Relaxed structures: amorphous Co68P16Si16

A learned potential made each cell by melting and quenching, and DFT then relaxed it at 0 K.

A cell of the glass, with its volume free (Co68P16Si16), relaxed in r2SCAN:
100
Lattice="10.3054 0 0 0 10.3054 0 0 0 10.3054" pbc="T T T"
Co 0.803 0.07 0.023
Si 2.369 1.726 0.226
Si 6.882 5.448 0.547
P 1.008 5.955 0.498
Co 4.593 6.089 0.497
P 6.228 1.814 0.713
Co 0.201 7.983 0.721
Co 9.274 4.951 0.769
Co 0.428 2.617 0.922
Co 2.798 4.051 0.867
Co 3.105 9.818 0.999
Co 5.264 3.734 1.159
Co 7.187 10.114 1.177
P 4.535 8.231 1.256
Co 2.509 7.317 1.491
Co 4.11 1.676 1.599
Co 8.49 1.975 1.579
Co 6.53 7.526 1.681
P 8.582 8.309 1.79
Co 9.693 10.115 2.103
Co 7.456 4.026 2.315
P 3.51 5.515 2.38
Co 1.79 0.786 2.483
Co 1.029 5.261 2.459
Si 1.229 8.828 2.632
Co 5.195 9.831 2.567
Si 9.605 3.837 2.735
Co 8.777 6.31 2.667
Si 1.752 3.117 2.782
Co 5.688 5.392 2.788
Co 6.21 1.918 2.879
P 8.064 0.924 3.373
Co 3.933 3.593 3.387
Co 4.57 7.42 3.36
Co 7.456 9.221 3.475
Co 10.238 1.762 3.625
Si 4.024 1.085 3.795
P 6.752 7.016 3.751
Co 3.084 9.264 3.817
Co 9.653 8.351 4.008
P 0.277 6.355 4.188
Si 6.121 3.641 4.26
Co 2.57 5.874 4.285
Co 8.298 2.895 4.451
Co 7.577 5.309 4.748
Co 0.956 10.164 4.66
Co 2.14 2.02 4.753
Co 0.48 4.138 4.751
Si 5.553 8.959 4.922
Co 6.137 0.806 5.036
Co 8.793 0.336 5.283
Co 4.939 5.362 5.274
P 3.533 7.635 5.314
Co 4.51 2.579 5.526
Co 1.313 7.812 5.532
Co 7.477 7.805 5.589
Si 2.714 4.085 5.652
Co 3.532 0.166 5.995
Co 0.137 1.994 6.144
P 9.043 4.098 6.215
Co 9.596 6.213 6.239
Si 9.484 8.74 6.252
Co 6.823 3.577 6.496
P 7.532 1.378 6.733
Co 3.061 6.066 6.767
Si 6.851 6.062 6.842
Co 5.108 7.657 6.867
Si 1.321 0.146 7.05
Co 2.687 2.225 7.138
Co 6.887 9.648 7.069
Co 0.856 4.333 7.341
P 1.131 6.676 7.415
Co 5.34 1.447 7.478
Co 4.368 3.967 7.49
Co 2.729 8.517 7.479
Co 9.293 0.23 7.791
P 4.77 9.649 7.793
Co 8.805 2.699 7.912
Co 8.339 7.673 7.97
Co 0.346 8.614 8.274
P 4.46 6.007 8.446
P 6.187 3.294 8.527
Co 8.094 5.071 8.462
Co 0.819 1.988 8.681
Co 2.983 0.316 8.779
Si 2.496 3.735 8.909
Co 10.154 6.198 9.014
Co 6.325 6.77 9.049
Co 7.276 0.993 9.117
Co 2.43 6.044 9.212
Si 10.026 3.892 9.342
Si 6.776 8.947 9.323
Co 4.284 8.192 9.387
Co 4.318 2.499 9.528
Si 2.057 8.517 9.736
P 9.309 1.395 9.912
Co 8.933 9.451 9.939
Co 5.112 0.18 10.059
Co 7.556 3.35 10.132
Co 8.353 7.105 10.259

A cell of the glass, with its volume free (Co68P16Si16), relaxed in r2SCAN:
100
Lattice="10.3063 0 0 0 10.3063 0 0 0 10.3063" pbc="T T T"
P 8.711 6.188 0.143
Co 1.351 3.953 0.44
Co 7.316 9.931 0.542
P 0.704 7.7 0.569
Co 6.789 7.176 0.676
Co 7.749 3.971 0.772
Co 5.005 0.898 0.864
Co 5.209 3.593 0.89
Co 2.733 8.202 1.07
P 9.559 0.495 1.2
P 6.768 2.062 1.239
Co 4.424 6.196 1.416
Co 5.102 8.914 1.419
Co 3.033 2.726 1.616
P 9.781 3.82 1.614
Si 2.217 5.729 1.65
Co 9.023 8.065 1.596
Co 2.977 0.228 1.757
Co 0.845 1.919 1.942
Co 0.755 9.534 1.922
Si 6.424 5.304 2.182
Co 8.641 2.046 2.333
Co 8.784 5.796 2.277
P 7.15 8.821 2.495
Co 6.614 0.618 2.852
Co 0.923 7.266 2.865
Si 4.358 4.057 3.054
Co 0.957 4.52 3.064
Si 3.583 7.766 3.096
Co 6.529 3.191 3.206
Co 4.503 1.762 3.273
Co 5.865 7.344 3.263
Co 8.935 10.102 3.276
P 2.389 1.238 3.504
Co 8.891 3.942 3.837
Co 3.043 5.696 3.79
Co 2.219 9.439 3.92
Co 4.739 9.623 3.9
Co 8.693 7.669 4.051
Co 0.401 1.186 4.279
Si 10.062 5.909 4.359
P 0.204 8.885 4.379
Co 2.596 3.147 4.522
Co 5.729 5.252 4.513
Co 8.076 1.692 4.676
Co 7.097 9.35 4.74
P 0.282 3.268 4.936
Si 5.924 0.985 5.084
Co 1.974 7.322 5.166
P 7.236 3.847 5.269
P 6.535 7.198 5.349
Co 3.587 0.922 5.523
Co 5.005 3.024 5.501
Co 8.139 5.771 5.723
Co 4.432 7.072 5.663
P 3.376 9.018 5.72
Si 3.758 4.854 5.808
Co 1.447 5 5.838
Co 9.27 10.087 5.815
Si 1.409 1.359 6.286
Co 10.079 7.139 6.301
Co 1.312 9.309 6.482
Co 5.375 9.398 6.526
P 8.901 1.805 6.708
Co 7.812 8.138 6.763
Co 6.897 2.53 6.94
Co 6.015 5.051 6.964
Co 2.928 2.996 7.148
Co 0.226 3.143 7.154
P 9.704 5.228 7.294
Co 7.351 0.203 7.37
Si 4.953 1.33 7.499
Si 1.715 6.924 7.493
Co 3.537 8.278 7.841
Si 9.718 8.852 7.752
Co 2.829 0.407 7.912
Co 3.786 5.763 7.88
Co 5.761 7.314 7.895
Co 0.043 0.762 8.109
Co 4.988 3.491 8.329
Co 1.499 4.784 8.391
Co 7.839 6.208 8.368
Si 7.364 3.881 8.741
P 1.376 2.57 8.96
Co 10.22 6.928 8.98
Si 7.537 8.514 9.025
Co 1.514 8.894 9.002
Co 5.493 9.73 8.987
P 8.456 0.826 9.28
Co 9.501 4.521 9.315
Co 6.514 1.729 9.352
Co 3.522 2.057 9.65
Co 5.793 5.448 9.612
Co 2.369 6.451 9.811
Si 4.527 7.503 9.845
Si 3.529 4.481 9.908
Co 9.644 9.328 9.937
Si 3.471 9.837 9.938
Co 1.411 0.689 10.215
Co 9.799 2.317 10.19

A cell of the glass, with its volume free (Co68P16Si16), relaxed in r2SCAN:
100
Lattice="10.2997 0 0 0 10.2997 0 0 0 10.2997" pbc="T T T"
Co 4.135 5.898 0.048
Co 10.296 0.129 0.22
Co 1.492 2.122 0.182
Co 7.91 0.772 0.467
P 2.156 0.051 0.551
Co 1.359 8.238 0.605
P 5.06 2.685 0.824
Co 7.871 6.95 0.821
Co 5.327 7.924 0.914
Si 9.671 2.323 0.979
Si 2.168 5.566 1.236
Co 0.013 6.177 1.178
Co 7.368 3.116 1.292
Si 9.542 8.472 1.398
Co 5.427 0.179 1.584
Co 3.358 1.569 1.618
Co 6.115 5.212 1.578
Si 8.604 4.933 1.985
Co 3.258 9.089 1.985
Co 1.558 3.594 2.104
Co 7.381 9.044 2.054
Co 4.006 4.37 2.211
Co 9.177 0.342 2.419
Co 1.088 1.328 2.517
P 7.26 1.299 2.548
Si 3.968 6.826 2.538
Co 0.901 9.362 2.79
Co 5.427 2.339 2.935
Si 6.786 7.024 2.9
Co 1.481 7.061 2.988
Co 9.094 2.727 3.159
Co 9.039 7.106 3.216
Co 0.088 4.89 3.45
Co 5.25 8.722 3.444
Si 4.03 0.467 3.55
Co 7.178 4.16 3.644
Co 2.958 2.546 3.906
Co 2.59 5.186 3.933
Co 5.355 5.883 4.131
Si 8.664 9.156 4.062
P 0.743 2.93 4.179
P 4.706 3.837 4.302
Co 2.924 8.762 4.289
Co 9.957 0.776 4.559
Co 1.929 0.449 4.813
Co 7.258 1.922 4.76
Co 0.495 8.597 4.896
P 6.14 10.213 4.983
Si 10.261 6.323 5.087
Si 7.46 5.87 5.376
Si 4.297 7.264 5.446
Co 6.469 8.057 5.42
Co 4.859 1.74 5.505
Co 8.781 3.832 5.492
Co 2.1 6.847 5.578
Co 8.725 7.673 5.886
Co 6.085 4.069 5.95
Co 1.07 4.516 5.956
Co 8.092 10.111 5.987
P 2.888 2.994 6.085
Co 0.806 2.156 6.213
Co 3.71 5.098 6.199
Co 4.492 9.452 6.33
P 8.967 1.732 6.351
P 2.265 8.986 6.494
Co 0.355 10.089 6.812
Co 2.761 0.919 7.127
Co 9.32 5.677 7.114
Co 6.926 2.174 7.271
Co 0.626 7.575 7.371
Si 5.588 7.807 7.534
P 5.018 0.899 7.573
P 8.957 8.884 7.635
Si 7.455 4.547 7.709
Co 3.367 7.362 7.726
Co 4.45 3.108 7.753
Co 9.454 3.267 7.938
Co 5.402 5.605 7.903
Co 6.733 9.67 7.969
Co 1.96 3.182 8.148
P 0.69 4.93 8.126
Co 7.618 7.023 8.295
Co 8.809 0.747 8.393
Si 0.739 1.272 8.512
P 3.352 5.057 8.451
Co 1.966 9.406 8.784
Co 4.546 9.379 8.972
Co 3.434 1.323 9.383
Si 7.886 2.631 9.421
Co 1.721 6.374 9.403
Si 9.714 6.929 9.421
Co 5.878 1.371 9.497
Co 5.967 3.929 9.576
Co 8.482 8.937 9.713
Co 8.361 4.912 9.882
P 6.262 6.187 9.857
P 3.355 7.907 10.021
Co 3.293 3.631 10.236
Co 0.525 4.162 10.18
P 6.442 9.506 10.163

A cell of the glass, with its volume free (Co68P16Si16), relaxed in r2SCAN:
100
Lattice="10.2912 0 0 0 10.2912 0 0 0 10.2912" pbc="T T T"
P 5.659 5.549 0.001
Co 10.083 8.667 0.192
Co 1.408 3.312 0.323
Co 3.595 5.009 0.273
Co 7.005 7.171 0.296
Co 4.526 7.488 0.278
P 3.912 9.57 0.414
Si 3.642 2.739 0.6
P 7.73 3.081 0.788
Si 1.305 5.528 0.819
Co 6.144 9.481 0.775
P 8.414 10.057 0.756
Co 9.578 4.189 1.248
Co 9.276 6.422 1.212
Co 2.03 9.314 1.393
Co 9.213 1.639 1.454
Co 7.133 4.99 1.621
Co 6.269 1.454 1.654
Si 1.131 0.992 1.792
Co 3.694 0.913 1.902
Co 2.846 7.009 2.023
Co 8.058 8.237 2.041
Si 0.688 7.727 2.085
Co 5.203 3.342 2.279
Co 4.938 5.853 2.45
Si 5.776 7.99 2.434
Co 2.843 3.795 2.568
Co 9.724 9.733 2.561
Si 0.573 3.155 2.694
Co 0.933 5.474 3.028
Co 7.966 3.135 3.146
Si 3.321 9.239 3.202
Si 8.967 5.238 3.337
Si 7.662 0.833 3.37
Co 5.507 10.099 3.498
P 6.361 4.586 3.706
P 3.155 5.679 3.713
Co 7.111 6.621 3.716
Co 9.591 7.38 3.703
Co 2.003 1.723 3.768
Si 4.245 1.816 3.86
Co 9.812 1.422 3.98
Co 1.186 9.634 4.019
Co 7.961 9.068 4.323
Co 1.819 7.439 4.406
Co 4.41 7.594 4.379
Co 4.445 3.948 4.678
Co 9.977 3.601 4.837
Si 1.968 3.849 4.773
Co 7.855 4.777 5.416
Co 0.378 5.753 5.436
Co 3.684 9.895 5.42
Co 7.991 2.067 5.475
P 1.202 0.916 5.6
P 6.215 9.787 5.554
Co 5.423 1.486 5.718
Co 9.54 10.16 5.745
P 7.286 6.939 5.829
Si 10.003 7.953 5.805
Co 2.922 5.787 5.857
Co 3.068 2.211 6.008
Co 5.49 5.754 6.079
P 6.229 3.484 6.156
P 3.277 7.841 6.434
Co 1.555 9.081 6.471
Co 5.364 8.177 6.734
Co 7.776 8.751 6.795
Co 10.078 2.059 6.969
Si 3.909 4.186 6.971
P 9.557 4.344 7.017
Co 1.44 4.005 7.054
Co 9.002 6.413 7.152
Co 1.258 6.791 7.436
Si 8.387 0.657 7.623
P 4.096 0.994 7.566
Co 1.914 0.786 7.659
Co 7.863 3.16 7.695
Co 6.138 0.04 7.785
Co 9.885 8.761 7.942
Co 5.75 2.364 8.055
Co 5.781 4.698 8.229
Co 4.067 6.564 8.172
Co 6.793 6.833 8.159
Co 3.601 9.305 8.456
Co 3.21 2.874 8.63
P 1.038 2.409 8.724
Si 2.303 5.196 8.781
P 5.722 8.53 8.98
P 1.383 9.269 9.009
Co 0.048 5.196 9.103
Co 7.833 9.15 9.191
Co 10.017 0.609 9.333
Si 8.964 7.093 9.283
Co 9.345 2.934 9.466
Co 7.899 4.977 9.55
Co 7.351 1.312 9.688
Co 4.833 1.048 9.811
Co 2.136 7.351 9.949
Co 2.284 0.898 10.068
Co 5.774 3.353 10.214
